Relaxed structures from a DFT study of gaseous GaMePh; name: methyl(phenyl)gallium

They can include metastable forms and fragments. An ion may have rearranged or come apart. Learned potentials proposed many of the starting structures.

The neutral form of GaMePh (7 C, 1 Ga and 8 H atoms, doublet), relaxed in ωB97X-D3(BJ):
16
pbc="F F F"
Ga -0.624 -2.095 0.729
C 0.982 -2.739 1.71
H 1.843 -2.755 1.02
H 0.856 -3.743 2.139
H 1.215 -2.032 2.525
C -1.586 0.281 -0.801
C -1.476 1.557 -1.359
C -0.293 2.285 -1.205
C 0.776 1.735 -0.494
C 0.659 0.458 0.061
C -0.523 -0.291 -0.083
H -2.518 -0.279 -0.929
H -2.315 1.987 -1.915
H -0.205 3.284 -1.641
H 1.703 2.304 -0.372
H 1.506 0.042 0.616

The cation of GaMePh (7 C, 1 Ga and 8 H atoms, charge +1, singlet), relaxed in ωB97X-D3(BJ):
16
pbc="F F F"
Ga 0.36 -1.591 0.911
C 0.723 -3.22 1.834
H 1.655 -3.666 1.452
H -0.107 -3.927 1.673
H 0.825 -3.023 2.912
C -1.238 0.187 -0.661
C -1.5 1.377 -1.336
C -0.537 2.39 -1.363
C 0.691 2.225 -0.716
C 0.966 1.041 -0.036
C -0.001 0.014 -0.006
H -2.002 -0.597 -0.65
H -2.457 1.515 -1.845
H -0.747 3.322 -1.895
H 1.437 3.024 -0.741
H 1.932 0.927 0.466

The anion of GaMePh (7 C, 1 Ga and 8 H atoms, charge -1, singlet), relaxed in ωB97X-D3(BJ):
16
pbc="F F F"
Ga -0.885 -2.326 0.703
C 0.972 -2.563 1.626
H 1.794 -2.487 0.886
H 1.059 -3.541 2.131
H 1.141 -1.771 2.383
C -1.576 0.249 -0.786
C -1.441 1.534 -1.328
C -0.246 2.24 -1.157
C 0.798 1.644 -0.442
C 0.639 0.358 0.091
C -0.549 -0.384 -0.06
H -2.522 -0.291 -0.932
H -2.269 1.988 -1.887
H -0.13 3.245 -1.576
H 1.741 2.186 -0.3
H 1.475 -0.082 0.648

The neutral form of GaPh (6 C, 1 Ga and 5 H atoms, singlet), relaxed in ωB97X-D3(BJ):
12
pbc="F F F"
Ga 3.311 -0.592 0.014
C 0.806 1.029 -0.32
C -0.562 1.277 -0.326
C -1.448 0.256 -0.004
C -0.965 -1.007 0.32
C 0.406 -1.24 0.322
C 1.321 -0.231 0.004
H 1.483 1.844 -0.575
H -0.939 2.262 -0.58
H -2.517 0.444 -0.006
H -1.657 -1.805 0.571
H 0.762 -2.237 0.58

The cation of GaPh (6 C, 1 Ga and 5 H atoms, charge +1, doublet), relaxed in ωB97X-D3(BJ):
12
pbc="F F F"
Ga -2.61 -0.575 -1.896
C -0.141 0.783 -1.128
C 0.962 1.015 -0.312
C 1.152 0.255 0.837
C 0.255 -0.746 1.196
C -0.857 -1.004 0.403
C -1.011 -0.224 -0.734
H -0.292 1.374 -2.024
H 1.668 1.792 -0.58
H 2.015 0.446 1.465
H 0.416 -1.331 2.094
H -1.558 -1.784 0.68

The anion of GaPh (6 C, 1 Ga and 5 H atoms, charge -1, doublet), relaxed in ωB97X-D3(BJ):
12
pbc="F F F"
Ga -2.722 -0.6 -1.981
C -0.139 0.756 -1.093
C 0.97 1.008 -0.295
C 1.187 0.263 0.864
C 0.272 -0.734 1.197
C -0.832 -0.972 0.387
C -1.084 -0.241 -0.788
H -0.274 1.36 -1.991
H 1.673 1.791 -0.573
H 2.051 0.456 1.493
H 0.424 -1.327 2.097
H -1.526 -1.76 0.682
